Relaxed crystal structures

KBaAs (P63/mmc), relaxed in r2SCAN+rVV10:
{"group": "P6_3/mmc", "cell": {"a": 5.37, "c": 7.992}, "sites": [["Ba", "2a", 0, 0, 0], ["K", "2d", "1/3", "2/3", 0.75], ["As", "2c", "1/3", "2/3", 0.25]]}
